Relaxed structures from a DFT study of these cases:
- atomic H on the stepped Ir(211) surface; 1.4 H atoms/nm²
- subsurface interstitial H under the stepped Ir(211) surface; 1.4 H atoms/nm²
- inward diffusion of H at the stepped Ir(211) surface; 1.4 H atoms/nm²
- outward diffusion of H at the stepped Ir(211) surface; 1.4 H atoms/nm²
- the transition state for diffusion of H into the stepped Ir(211) surface; 1.4 H atoms/nm²

They can include metastable forms, forms that only their symmetry keeps from distorting, and reference structures, such as a clean host or a free molecule. Many lattices were held, and may come from another functional. Learned potentials proposed many of the starting structures, and made any amorphous part.

A slab (1 H and 56 Ir atoms), relaxed in rev-vdW-DF2 with the first 16 atoms held:
57
Lattice="8.6346 0 0 -1.7269 8.4602 0 0 0 23.7" pbc="T T F"
Ir 4.317 1.762 5.5
Ir 6.044 3.878 5.5
Ir -0.864 5.993 5.5
Ir 0.864 8.108 5.5
Ir 6.908 1.41 6.288
Ir 0 3.525 6.288
Ir 1.727 5.64 6.288
Ir 3.454 7.755 6.288
Ir 0.864 1.058 7.076
Ir 2.59 3.173 7.076
Ir 4.317 5.288 7.076
Ir 6.044 7.403 7.076
Ir 3.454 0.705 7.865
Ir 5.181 2.82 7.865
Ir 6.908 4.935 7.865
Ir 0 7.05 7.865
Ir 6.064 0.336 8.622
Ir 7.793 2.452 8.624
Ir 0.883 4.566 8.624
Ir 2.61 6.679 8.624
Ir 1.737 2.107 9.432
Ir 3.464 4.222 9.432
Ir 5.192 6.335 9.433
Ir -1.715 8.451 9.433
Ir 4.324 1.757 10.203
Ir 6.052 3.87 10.202
Ir -0.855 5.985 10.203
Ir 0.872 8.101 10.202
Ir 6.912 1.4 10.972
Ir 0.007 3.52 10.984
Ir 1.733 5.635 10.984
Ir 3.464 7.753 10.972
Ir 0.865 1.054 11.791
Ir 2.594 3.169 11.79
Ir 4.322 5.287 11.791
Ir 6.047 7.4 11.792
Ir 3.449 0.708 12.541
Ir 5.177 2.824 12.541
Ir 6.902 4.938 12.542
Ir -0.005 7.055 12.542
Ir 6.07 0.332 13.326
Ir 7.801 2.448 13.331
Ir 0.887 4.563 13.326
Ir 2.615 6.672 13.331
Ir 1.746 2.101 14.188
Ir 3.472 4.215 14.188
Ir 5.195 6.332 14.205
Ir -1.711 8.45 14.204
Ir 4.321 1.76 14.858
Ir 6.043 3.875 14.859
Ir -0.87 5.998 14.856
Ir 0.865 8.11 14.858
Ir 6.847 1.455 15.571
Ir -0.062 3.573 15.593
Ir 1.667 5.692 15.592
Ir 3.398 7.806 15.57
H 1.166 4.335 16.682

A slab (1 H and 56 Ir atoms), relaxed in rev-vdW-DF2 with the first 16 atoms held:
57
Lattice="8.6346 0 0 -1.7269 8.4602 0 0 0 23.7" pbc="T T F"
Ir 4.317 1.762 5.5
Ir 6.044 3.878 5.5
Ir -0.864 5.993 5.5
Ir 0.864 8.108 5.5
Ir 6.908 1.41 6.288
Ir 0 3.525 6.288
Ir 1.727 5.64 6.288
Ir 3.454 7.755 6.288
Ir 0.864 1.058 7.076
Ir 2.59 3.173 7.076
Ir 4.317 5.288 7.076
Ir 6.044 7.403 7.076
Ir 3.454 0.705 7.865
Ir 5.181 2.82 7.865
Ir 6.908 4.935 7.865
Ir 0 7.05 7.865
Ir 6.065 0.337 8.624
Ir 7.791 2.453 8.622
Ir 0.881 4.565 8.622
Ir 2.61 6.681 8.624
Ir 1.736 2.107 9.434
Ir 3.465 4.221 9.432
Ir 5.192 6.336 9.433
Ir -1.715 8.451 9.432
Ir 4.325 1.756 10.202
Ir 6.052 3.871 10.204
Ir -0.855 5.985 10.203
Ir 0.872 8.102 10.202
Ir 6.912 1.4 10.973
Ir 0.008 3.518 10.982
Ir 1.737 5.638 10.973
Ir 3.462 7.748 10.981
Ir 0.867 1.055 11.794
Ir 2.594 3.169 11.793
Ir 4.322 5.285 11.792
Ir 6.047 7.398 11.792
Ir 3.45 0.708 12.543
Ir 5.176 2.826 12.542
Ir 6.904 4.938 12.543
Ir -0.006 7.054 12.542
Ir 6.072 0.337 13.331
Ir 7.799 2.442 13.325
Ir 0.893 4.56 13.324
Ir 2.611 6.673 13.331
Ir 1.738 2.106 14.205
Ir 3.471 4.217 14.196
Ir 5.196 6.332 14.207
Ir -1.71 8.445 14.195
Ir 4.321 1.765 14.859
Ir 6.046 3.873 14.863
Ir -0.859 5.992 14.863
Ir 0.862 8.104 14.859
Ir 6.844 1.448 15.573
Ir -0.063 3.576 15.592
Ir 1.677 5.695 15.573
Ir 3.396 7.803 15.571
H 0.549 3.078 17

A slab (1 H and 56 Ir atoms), relaxed in rev-vdW-DF2 with the first 16 atoms held:
57
Lattice="8.6346 0 0 -1.7269 8.4602 0 0 0 23.7" pbc="T T F"
Ir 4.317 1.762 5.5
Ir 6.044 3.878 5.5
Ir -0.864 5.993 5.5
Ir 0.864 8.108 5.5
Ir 6.908 1.41 6.288
Ir 0 3.525 6.288
Ir 1.727 5.64 6.288
Ir 3.454 7.755 6.288
Ir 0.864 1.058 7.076
Ir 2.59 3.173 7.076
Ir 4.317 5.288 7.076
Ir 6.044 7.403 7.076
Ir 3.454 0.705 7.865
Ir 5.181 2.82 7.865
Ir 6.908 4.935 7.865
Ir 0 7.05 7.865
Ir 6.064 0.336 8.623
Ir 7.791 2.451 8.623
Ir 0.883 4.567 8.622
Ir 2.609 6.682 8.623
Ir 1.739 2.106 9.429
Ir 3.466 4.22 9.43
Ir 5.192 6.335 9.429
Ir -1.716 8.451 9.435
Ir 4.327 1.754 10.203
Ir 6.054 3.87 10.202
Ir -0.854 5.986 10.205
Ir 0.872 8.1 10.205
Ir 6.917 1.402 10.983
Ir 0.01 3.517 10.979
Ir 1.736 5.633 10.978
Ir 3.464 7.747 10.979
Ir 0.868 1.054 11.795
Ir 2.596 3.169 11.788
Ir 4.322 5.283 11.788
Ir 6.048 7.399 11.795
Ir 3.449 0.711 12.541
Ir 5.176 2.824 12.543
Ir 6.901 4.938 12.541
Ir -0.011 7.059 12.551
Ir 6.067 0.333 13.325
Ir 7.795 2.45 13.325
Ir 0.891 4.563 13.321
Ir 2.615 6.675 13.321
Ir 1.745 2.11 14.192
Ir 3.474 4.214 14.199
Ir 5.19 6.329 14.192
Ir -1.69 8.43 14.239
Ir 4.318 1.756 14.866
Ir 6.05 3.878 14.866
Ir -0.858 5.965 14.862
Ir 0.891 8.108 14.862
Ir 6.846 1.461 15.569
Ir -0.044 3.573 15.572
Ir 1.674 5.683 15.571
Ir 3.399 7.789 15.572
H 8.201 0.355 15.949

A slab (1 H and 56 Ir atoms), relaxed in rev-vdW-DF2 with the first 16 atoms held:
57
Lattice="8.6346 0 0 -1.7269 8.4602 0 0 0 23.7" pbc="T T F"
Ir 4.317 1.762 5.5
Ir 6.044 3.878 5.5
Ir -0.864 5.993 5.5
Ir 0.864 8.108 5.5
Ir 6.908 1.41 6.288
Ir 0 3.525 6.288
Ir 1.727 5.64 6.288
Ir 3.454 7.755 6.288
Ir 0.864 1.058 7.076
Ir 2.59 3.173 7.076
Ir 4.317 5.288 7.076
Ir 6.044 7.403 7.076
Ir 3.454 0.705 7.865
Ir 5.181 2.82 7.865
Ir 6.908 4.935 7.865
Ir 0 7.05 7.865
Ir 6.063 0.338 8.62
Ir 7.789 2.452 8.62
Ir 0.882 4.568 8.626
Ir 2.608 6.682 8.626
Ir 1.732 2.101 9.416
Ir 3.462 4.223 9.423
Ir 5.195 6.344 9.417
Ir -1.72 8.455 9.437
Ir 4.325 1.755 10.199
Ir 6.053 3.872 10.199
Ir -0.857 5.987 10.207
Ir 0.871 8.102 10.207
Ir 6.915 1.404 10.986
Ir 0.003 3.521 10.986
Ir 1.733 5.635 10.991
Ir 3.459 7.753 10.986
Ir 0.868 1.054 11.796
Ir 2.565 3.142 11.753
Ir 4.342 5.319 11.753
Ir 6.049 7.4 11.796
Ir 5.194 2.809 12.537
Ir -0.004 7.054 12.546
Ir 3.452 0.712 12.55
Ir 6.901 4.936 12.551
H 3.691 4.037 12.978
Ir 6.065 0.333 13.333
Ir 7.794 2.45 13.334
Ir 0.892 4.565 13.339
Ir 2.614 6.673 13.338
Ir 1.745 2.113 14.22
Ir 5.186 6.327 14.219
Ir -1.718 8.452 14.212
Ir 3.446 4.236 14.672
Ir 4.308 1.758 14.887
Ir 6.047 3.888 14.887
Ir -0.868 6 14.866
Ir 0.856 8.112 14.865
Ir 6.855 1.452 15.579
Ir -0.069 3.569 15.581
Ir 1.627 5.722 15.624
Ir 3.396 7.814 15.581

A slab (1 H and 56 Ir atoms), relaxed in rev-vdW-DF2 with the first 16 atoms held:
57
Lattice="8.6346 0 0 -1.7269 8.4602 0 0 0 23.7" pbc="T T F"
Ir 4.317 1.762 5.5
Ir 6.044 3.878 5.5
Ir -0.864 5.993 5.5
Ir 0.864 8.108 5.5
Ir 6.908 1.41 6.288
Ir 0 3.525 6.288
Ir 1.727 5.64 6.288
Ir 3.454 7.755 6.288
Ir 0.864 1.058 7.076
Ir 2.59 3.173 7.076
Ir 4.317 5.288 7.076
Ir 6.044 7.403 7.076
Ir 3.454 0.705 7.865
Ir 5.181 2.82 7.865
Ir 6.908 4.935 7.865
Ir 0 7.05 7.865
Ir 6.064 0.339 8.622
Ir 7.79 2.452 8.621
Ir 0.881 4.566 8.621
Ir 2.607 6.684 8.623
Ir 1.734 2.108 9.439
Ir 3.457 4.215 9.415
Ir 5.196 6.345 9.416
Ir -1.719 8.455 9.439
Ir 4.325 1.757 10.207
Ir 6.056 3.868 10.199
Ir -0.857 5.986 10.207
Ir 0.869 8.103 10.206
Ir 6.911 1.406 10.99
Ir 0.004 3.523 10.99
Ir 1.731 5.632 10.982
Ir 3.464 7.752 10.982
Ir 4.33 5.275 11.698
Ir 0.865 1.056 11.797
Ir 2.598 3.168 11.797
Ir 6.051 7.395 11.798
Ir 3.451 0.713 12.544
Ir -0.008 7.052 12.544
Ir 5.175 2.832 12.552
Ir 6.894 4.94 12.552
Ir 6.073 0.33 13.333
Ir 7.789 2.453 13.332
Ir 0.89 4.559 13.332
Ir 2.579 6.707 13.323
H 4.078 5.514 13.491
Ir 0.028 0.002 14.199
Ir 1.732 2.089 14.2
Ir 3.407 4.137 14.398
Ir 5.269 6.417 14.432
Ir 4.324 1.748 14.878
Ir 6.038 3.885 14.885
Ir -0.843 5.991 14.88
Ir 0.868 8.107 14.872
Ir 6.852 1.466 15.581
Ir -0.062 3.57 15.581
Ir 1.669 5.686 15.6
Ir 3.396 7.807 15.603

A slab (1 H and 56 Ir atoms), relaxed in rev-vdW-DF2 with the first 16 atoms held:
57
Lattice="8.6346 0 0 -1.7269 8.4602 0 0 0 23.7" pbc="T T F"
Ir 4.317 1.762 5.5
Ir 6.044 3.878 5.5
Ir -0.864 5.993 5.5
Ir 0.864 8.108 5.5
Ir 6.908 1.41 6.288
Ir 0 3.525 6.288
Ir 1.727 5.64 6.288
Ir 3.454 7.755 6.288
Ir 0.864 1.058 7.076
Ir 2.59 3.173 7.076
Ir 4.317 5.288 7.076
Ir 6.044 7.403 7.076
Ir 3.454 0.705 7.865
Ir 5.181 2.82 7.865
Ir 6.908 4.935 7.865
Ir 0 7.05 7.865
Ir 6.064 0.336 8.624
Ir 7.793 2.451 8.622
Ir 0.884 4.566 8.622
Ir 2.611 6.68 8.622
Ir 1.737 2.108 9.435
Ir 3.463 4.222 9.435
Ir 5.191 6.335 9.429
Ir -1.715 8.452 9.429
Ir 4.324 1.757 10.203
Ir 6.055 3.875 10.194
Ir -0.856 5.986 10.205
Ir 0.868 8.098 10.194
Ir 6.917 1.4 10.977
Ir 0.005 3.521 10.984
Ir 1.732 5.635 10.984
Ir 3.465 7.747 10.977
Ir 0.858 1.061 11.801
Ir 2.594 3.17 11.799
Ir 4.313 5.291 11.801
Ir 6.065 7.385 11.782
Ir 3.405 0.683 12.508
Ir 5.192 2.871 12.509
Ir 6.902 4.94 12.553
Ir -0.006 7.054 12.552
Ir 6.135 0.278 13.316
Ir 7.783 2.446 13.335
Ir 0.885 4.564 13.331
Ir 2.614 6.69 13.335
H 4.707 1.443 13.594
Ir 1.727 2.114 14.216
Ir 3.455 4.23 14.215
Ir 5.196 6.335 14.221
Ir -1.714 8.447 14.221
Ir 6.038 3.867 14.877
Ir -0.863 5.992 14.872
Ir 0.873 8.115 14.877
Ir 4.237 1.828 15.138
Ir 6.843 1.47 15.588
Ir -0.059 3.574 15.58
Ir 1.666 5.688 15.579
Ir 3.382 7.807 15.588

A slab (1 H and 56 Ir atoms), relaxed in rev-vdW-DF2 with the first 16 atoms held:
57
Lattice="8.6346 0 0 -1.7269 8.4602 0 0 0 23.7" pbc="T T F"
Ir 4.317 1.762 5.5
Ir 6.044 3.878 5.5
Ir -0.864 5.993 5.5
Ir 0.864 8.108 5.5
Ir 6.908 1.41 6.288
Ir 0 3.525 6.288
Ir 1.727 5.64 6.288
Ir 3.454 7.755 6.288
Ir 0.864 1.058 7.076
Ir 2.59 3.173 7.076
Ir 4.317 5.288 7.076
Ir 6.044 7.403 7.076
Ir 3.454 0.705 7.865
Ir 5.181 2.82 7.865
Ir 6.908 4.935 7.865
Ir 0 7.05 7.865
Ir 6.066 0.335 8.618
Ir 7.792 2.453 8.623
Ir 0.884 4.566 8.623
Ir 2.608 6.68 8.623
Ir 1.736 2.107 9.435
Ir 3.464 4.223 9.435
Ir 5.195 6.335 9.433
Ir -1.714 8.448 9.432
Ir 4.307 1.771 10.178
Ir 6.055 3.875 10.203
Ir -0.853 5.983 10.206
Ir 0.868 8.098 10.202
Ir 6.959 1.412 10.972
Ir 0.008 3.521 10.988
Ir 1.732 5.632 10.988
Ir 3.462 7.704 10.972
H 5.227 1.017 11.803
Ir 0.868 1.051 11.798
Ir 2.59 3.172 11.8
Ir 4.323 5.284 11.799
Ir 6.059 7.39 11.798
Ir 6.906 4.938 12.549
Ir -0.004 7.049 12.548
Ir 3.409 0.704 12.574
Ir 5.172 2.863 12.574
Ir 7.804 2.449 13.343
Ir 0.888 4.561 13.335
Ir 2.614 6.668 13.343
Ir 6.097 0.308 13.382
Ir 1.743 2.104 14.214
Ir 3.467 4.216 14.214
Ir 5.201 6.326 14.216
Ir -1.705 8.443 14.216
Ir 4.323 1.757 14.89
Ir 6.053 3.878 14.881
Ir -0.857 5.987 14.875
Ir 0.865 8.098 14.881
Ir 6.858 1.466 15.593
Ir -0.054 3.572 15.59
Ir 1.669 5.682 15.59
Ir 3.389 7.792 15.594

A slab (1 H and 56 Ir atoms), relaxed in rev-vdW-DF2 with the first 16 atoms held:
57
Lattice="8.6346 0 0 -1.7269 8.4602 0 0 0 23.7" pbc="T T F"
Ir 4.317 1.762 5.5
Ir 6.044 3.878 5.5
Ir -0.864 5.993 5.5
Ir 0.864 8.108 5.5
Ir 6.908 1.41 6.288
Ir 0 3.525 6.288
Ir 1.727 5.64 6.288
Ir 3.454 7.755 6.288
Ir 0.864 1.058 7.076
Ir 2.59 3.173 7.076
Ir 4.317 5.288 7.076
Ir 6.044 7.403 7.076
Ir 3.454 0.705 7.865
Ir 5.181 2.82 7.865
Ir 6.908 4.935 7.865
Ir 0 7.05 7.865
Ir 6.068 0.336 8.625
Ir 7.793 2.448 8.625
Ir 0.884 4.565 8.627
Ir 2.612 6.681 8.627
Ir 1.725 2.111 9.437
Ir 3.461 4.224 9.439
Ir 5.185 6.348 9.436
Ir -1.704 8.442 9.427
Ir 4.252 1.716 10.173
Ir 6.077 3.951 10.173
Ir -0.844 5.989 10.212
Ir 0.871 8.09 10.212
Ir 7 1.334 10.997
H 5.633 2.451 11.024
Ir 0.012 3.519 10.998
Ir 1.737 5.632 10.994
Ir 3.463 7.744 10.998
Ir 0.886 1.051 11.814
Ir 2.593 3.171 11.81
Ir 4.319 5.286 11.81
Ir 6.055 7.382 11.814
Ir 3.452 0.702 12.561
Ir 6.91 4.937 12.561
Ir -0.003 7.052 12.555
Ir 5.136 2.856 12.674
Ir 0.886 4.563 13.343
Ir 2.614 6.68 13.343
Ir 6.076 0.327 13.353
Ir 7.802 2.441 13.353
Ir 1.742 2.099 14.226
Ir 3.452 4.232 14.233
Ir 5.2 6.333 14.226
Ir -1.708 8.445 14.227
Ir 4.309 1.741 14.91
Ir 6.064 3.89 14.91
Ir -0.859 5.992 14.884
Ir 0.864 8.104 14.884
Ir 6.852 1.456 15.596
Ir -0.048 3.575 15.594
Ir 1.672 5.687 15.598
Ir 3.395 7.793 15.594

A slab (1 H and 56 Ir atoms), relaxed in rev-vdW-DF2 with the first 16 atoms held:
57
Lattice="8.6346 0 0 -1.7269 8.4602 0 0 0 23.7" pbc="T T F"
Ir 4.317 1.762 5.5
Ir 6.044 3.878 5.5
Ir -0.864 5.993 5.5
Ir 0.864 8.108 5.5
Ir 6.908 1.41 6.288
Ir 0 3.525 6.288
Ir 1.727 5.64 6.288
Ir 3.454 7.755 6.288
Ir 0.864 1.058 7.076
Ir 2.59 3.173 7.076
Ir 4.317 5.288 7.076
Ir 6.044 7.403 7.076
Ir 3.454 0.705 7.865
Ir 5.181 2.82 7.865
Ir 6.908 4.935 7.865
Ir 0 7.05 7.865
Ir 6.063 0.335 8.624
Ir 7.784 2.446 8.617
Ir 0.887 4.575 8.617
Ir 2.611 6.683 8.624
Ir 1.749 2.097 9.428
Ir 3.464 4.223 9.434
Ir 5.189 6.338 9.433
Ir -1.717 8.451 9.434
Ir 4.328 1.758 10.206
Ir 6.048 3.876 10.206
Ir -0.861 5.989 10.206
Ir 0.87 8.098 10.206
Ir 0.034 3.497 10.902
Ir 6.907 1.403 10.984
Ir 1.734 5.642 10.984
Ir 3.457 7.753 10.987
Ir 0.871 1.05 11.797
Ir 2.599 3.166 11.797
Ir 4.303 5.288 11.791
Ir 6.041 7.417 11.791
Ir 3.446 0.712 12.549
Ir 5.173 2.825 12.55
Ir -0.006 7.057 12.55
H -0.443 3.888 12.567
Ir 6.813 5.012 12.57
Ir 6.057 0.325 13.339
Ir 2.62 6.691 13.339
Ir 7.78 2.363 13.392
Ir 0.968 4.595 13.392
Ir 1.749 2.097 14.22
Ir 3.485 4.213 14.222
Ir 5.183 6.343 14.233
Ir -1.704 8.433 14.223
Ir 4.317 1.76 14.875
Ir 6.051 3.871 14.886
Ir -0.855 5.987 14.886
Ir 0.866 8.109 14.875
Ir 6.835 1.444 15.612
Ir -0.054 3.57 15.6
Ir 1.679 5.706 15.612
Ir 3.393 7.805 15.603

A slab (1 H and 56 Ir atoms), relaxed in rev-vdW-DF2 with the first 16 atoms held:
57
Lattice="8.6346 0 0 -1.7269 8.4602 0 0 0 23.7" pbc="T T F"
Ir 4.317 1.762 5.5
Ir 6.044 3.878 5.5
Ir -0.864 5.993 5.5
Ir 0.864 8.108 5.5
Ir 6.908 1.41 6.288
Ir 0 3.525 6.288
Ir 1.727 5.64 6.288
Ir 3.454 7.755 6.288
Ir 0.864 1.058 7.076
Ir 2.59 3.173 7.076
Ir 4.317 5.288 7.076
Ir 6.044 7.403 7.076
Ir 3.454 0.705 7.865
Ir 5.181 2.82 7.865
Ir 6.908 4.935 7.865
Ir 0 7.05 7.865
Ir 6.064 0.34 8.626
Ir 7.794 2.451 8.625
Ir 0.884 4.563 8.625
Ir 2.607 6.681 8.626
Ir 1.74 2.105 9.435
Ir 3.459 4.217 9.433
Ir 5.169 6.353 9.402
Ir -1.713 8.459 9.433
Ir 4.324 1.755 10.208
Ir 6.051 3.831 10.193
Ir -0.812 5.993 10.19
Ir 0.873 8.104 10.208
Ir 6.916 1.402 10.99
Ir 0.017 3.511 10.992
Ir 1.738 5.634 10.991
H 6.106 5.68 11.028
Ir 3.456 7.753 10.99
Ir 0.873 1.056 11.802
Ir 2.597 3.165 11.802
Ir 4.287 5.275 11.821
Ir 6.048 7.443 11.826
Ir 3.447 0.711 12.551
Ir 5.173 2.819 12.556
Ir 6.925 4.918 12.589
Ir 0.002 7.059 12.557
Ir 6.063 0.337 13.341
Ir 7.8 2.446 13.339
Ir 0.894 4.561 13.339
Ir 2.613 6.682 13.341
Ir 1.744 2.104 14.223
Ir 3.469 4.216 14.22
Ir 5.195 6.336 14.236
Ir -1.709 8.452 14.221
Ir 4.32 1.762 14.88
Ir 6.045 3.873 14.88
Ir -0.857 5.995 14.88
Ir 0.866 8.106 14.879
Ir 6.853 1.458 15.587
Ir -0.053 3.572 15.586
Ir 1.671 5.686 15.588
Ir 3.395 7.805 15.586

A slab (1 H and 56 Ir atoms), relaxed in rev-vdW-DF2 with the first 16 atoms held:
57
Lattice="8.6346 0 0 -1.7269 8.4602 0 0 0 23.7" pbc="T T F"
Ir 4.317 1.762 5.5
Ir 6.044 3.878 5.5
Ir -0.864 5.993 5.5
Ir 0.864 8.108 5.5
Ir 6.908 1.41 6.288
Ir 0 3.525 6.288
Ir 1.727 5.64 6.288
Ir 3.454 7.755 6.288
Ir 0.864 1.058 7.076
Ir 2.59 3.173 7.076
Ir 4.317 5.288 7.076
Ir 6.044 7.403 7.076
Ir 3.454 0.705 7.865
Ir 5.181 2.82 7.865
Ir 6.908 4.935 7.865
Ir 0 7.05 7.865
Ir 6.064 0.336 8.622
Ir 7.79 2.452 8.621
Ir 0.883 4.566 8.622
Ir 2.61 6.681 8.623
Ir 1.738 2.107 9.43
Ir 3.465 4.223 9.432
Ir 5.191 6.336 9.432
Ir -1.717 8.451 9.43
Ir 4.326 1.756 10.203
Ir 6.052 3.871 10.201
Ir -0.855 5.986 10.203
Ir 0.871 8.102 10.205
Ir 6.916 1.404 10.98
Ir 0.008 3.518 10.98
Ir 1.735 5.635 10.983
Ir 3.461 7.749 10.983
Ir 0.86 1.061 11.77
Ir 2.598 3.169 11.784
Ir 4.323 5.284 11.792
Ir 6.049 7.396 11.784
Ir 3.462 0.708 12.54
Ir 5.175 2.822 12.542
Ir 6.905 4.941 12.542
Ir -0.002 7.041 12.54
Ir 6.067 0.335 13.323
Ir 7.788 2.454 13.325
Ir 0.885 4.563 13.322
Ir 2.622 6.672 13.327
H 1.557 0.489 13.887
Ir 3.485 4.223 14.197
Ir 5.194 6.315 14.197
Ir 1.763 2.204 14.259
Ir 6.828 8.407 14.261
Ir 4.328 1.762 14.872
Ir 6.04 3.881 14.862
Ir -0.861 5.982 14.873
Ir 0.945 8.041 14.956
Ir 6.847 1.472 15.583
Ir -0.073 3.572 15.583
Ir 1.681 5.643 15.581
Ir 3.442 7.799 15.581

A slab (1 H and 56 Ir atoms), relaxed in rev-vdW-DF2 with the first 16 atoms held:
57
Lattice="8.6346 0 0 -1.7269 8.4602 0 0 0 23.7" pbc="T T F"
Ir 4.317 1.762 5.5
Ir 6.044 3.878 5.5
Ir -0.864 5.993 5.5
Ir 0.864 8.108 5.5
Ir 6.908 1.41 6.288
Ir 0 3.525 6.288
Ir 1.727 5.64 6.288
Ir 3.454 7.755 6.288
Ir 0.864 1.058 7.076
Ir 2.59 3.173 7.076
Ir 4.317 5.288 7.076
Ir 6.044 7.403 7.076
Ir 3.454 0.705 7.865
Ir 5.181 2.82 7.865
Ir 6.908 4.935 7.865
Ir 0 7.05 7.865
Ir 6.064 0.336 8.623
Ir 7.792 2.451 8.623
Ir 0.884 4.566 8.623
Ir 2.61 6.682 8.623
Ir 1.738 2.106 9.431
Ir 3.465 4.222 9.428
Ir 5.191 6.337 9.432
Ir -1.717 8.451 9.429
Ir 4.325 1.756 10.206
Ir 6.053 3.872 10.202
Ir -0.857 5.985 10.202
Ir 0.871 8.101 10.207
Ir 6.916 1.404 10.981
Ir 0.009 3.518 10.978
Ir 1.735 5.633 10.981
Ir 3.462 7.748 10.982
Ir 0.87 1.053 11.792
Ir 2.597 3.167 11.792
Ir 4.323 5.283 11.79
Ir 6.05 7.398 11.79
Ir 3.448 0.709 12.549
Ir 5.175 2.821 12.542
Ir 6.902 4.94 12.541
Ir -0.003 7.056 12.542
Ir 6.066 0.333 13.324
Ir 7.798 2.45 13.323
Ir 0.886 4.56 13.323
Ir 2.614 6.68 13.324
Ir 1.717 2.123 14.215
Ir 3.476 4.231 14.191
Ir 5.196 6.332 14.207
Ir 6.911 8.438 14.19
Ir 4.35 1.773 14.895
Ir 6.044 3.879 14.86
Ir -0.866 5.992 14.86
Ir 0.86 8.072 14.896
H 2.601 1.394 15.646
Ir 6.862 1.457 15.57
Ir -0.069 3.581 15.58
Ir 1.671 5.675 15.57
Ir 3.419 7.784 15.576

A slab (1 H and 56 Ir atoms), relaxed in rev-vdW-DF2 with the first 16 atoms held:
57
Lattice="8.6346 0 0 -1.7269 8.4602 0 0 0 23.7" pbc="T T F"
Ir 4.317 1.762 5.5
Ir 6.044 3.878 5.5
Ir -0.864 5.993 5.5
Ir 0.864 8.108 5.5
Ir 6.908 1.41 6.288
Ir 0 3.525 6.288
Ir 1.727 5.64 6.288
Ir 3.454 7.755 6.288
Ir 0.864 1.058 7.076
Ir 2.59 3.173 7.076
Ir 4.317 5.288 7.076
Ir 6.044 7.403 7.076
Ir 3.454 0.705 7.865
Ir 5.181 2.82 7.865
Ir 6.908 4.935 7.865
Ir 0 7.05 7.865
Ir 6.064 0.336 8.623
Ir 7.791 2.451 8.622
Ir 0.883 4.567 8.621
Ir 2.61 6.681 8.622
Ir 1.738 2.107 9.432
Ir 3.464 4.221 9.432
Ir 5.192 6.337 9.429
Ir -1.717 8.451 9.429
Ir 4.325 1.756 10.205
Ir 6.052 3.87 10.203
Ir -0.855 5.985 10.203
Ir 0.872 8.101 10.203
Ir 6.916 1.404 10.981
Ir 0.009 3.519 10.98
Ir 1.735 5.633 10.98
Ir 3.462 7.748 10.981
Ir 0.87 1.053 11.789
Ir 2.594 3.169 11.795
Ir 4.323 5.282 11.789
Ir 6.052 7.396 11.788
Ir 3.45 0.712 12.546
Ir 5.173 2.821 12.545
Ir 6.901 4.938 12.54
Ir -0.004 7.055 12.54
Ir 6.071 0.331 13.318
Ir 7.798 2.448 13.323
Ir 0.881 4.568 13.324
Ir 2.614 6.676 13.323
Ir 1.712 2.086 14.215
Ir 3.48 4.25 14.214
Ir 5.197 6.336 14.201
Ir -1.715 8.445 14.202
Ir 4.345 1.739 14.9
Ir 6.062 3.881 14.862
Ir -0.87 5.998 14.858
Ir 0.863 8.089 14.862
H 2.957 2.869 15.436
Ir 6.864 1.458 15.571
Ir -0.066 3.584 15.578
Ir 1.657 5.693 15.577
Ir 3.398 7.789 15.571
